Relaxed point defects in ScNiBN (P4/nmm)

Each is one defect in a periodic cell, named by the atoms that it adds and removes. Nearby atoms may have rearranged, and its site needn't be the most stable one. Unless it was free, the lattice is the bulk crystal's, which may come from another functional.

One N vacancy (B16N15Ni16Sc16), relaxed in r2SCAN:
63
Lattice="-6.6271 -6.6271 0 6.6271 -6.6271 0 0 6.6271 7.3068" pbc="T T T"
Ni 0.828 -10.768 0.021
Ni -0.827 -9.119 0.013
Ni 2.484 -9.119 0.013
Ni -2.492 -7.454 0.013
Ni 4.149 -7.454 0.013
Ni -4.14 -5.799 0.021
Ni 5.797 -5.799 0.021
Ni -2.492 -4.143 0.013
Ni 4.149 -4.143 0.013
Ni -0.827 -2.479 0.013
Ni 2.484 -2.479 0.013
Ni 0.828 -0.83 0.021
B -0.816 -7.443 1.212
B 2.473 -7.443 1.212
B -0.816 -4.155 1.212
B 2.473 -4.155 1.212
B -0.825 -10.772 1.265
B -4.145 -7.453 1.265
B -4.145 -4.145 1.265
B -0.825 -0.825 1.265
Sc 0.828 0.828 2.377
Sc 0.828 -9.116 2.497
Sc -2.489 -5.799 2.497
Sc 0.828 -5.799 2.465
Sc 4.146 -5.799 2.497
Sc -2.485 -2.485 2.495
Sc 0.828 -2.482 2.497
Sc 4.142 -2.485 2.495
N -0.824 -7.451 2.66
N 2.481 -7.451 2.66
N -4.16 -4.16 2.714
N 5.817 -4.16 2.714
N -0.824 -4.146 2.66
N 2.481 -4.146 2.66
N -0.81 -0.81 2.714
N 2.467 -0.81 2.714
N -2.46 -5.799 4.636
N 0.828 -5.799 4.637
N -5.799 -2.46 4.636
N -2.485 -2.485 4.645
N 0.828 -2.511 4.636
N 4.142 -2.485 4.645
N -2.511 0.828 4.636
Sc -0.812 -7.439 4.815
Sc -0.812 -4.158 4.815
Sc 2.469 -4.158 4.815
Sc -4.158 -0.812 4.815
Sc -4.11 -4.11 4.858
Sc -0.86 -0.86 4.858
Sc 2.517 -0.86 4.858
Sc -0.86 2.517 4.858
B 0.828 0.828 5.969
B 0.828 -5.799 6.091
B -2.485 -2.485 6.093
B 0.828 -2.502 6.079
B 4.142 -2.485 6.093
B -2.502 0.828 6.079
B 4.159 0.828 6.079
B 0.828 4.159 6.079
Ni 0.828 -0.814 7.25
Ni -0.814 0.828 7.25
Ni 2.471 0.828 7.25
Ni 0.828 2.471 7.25
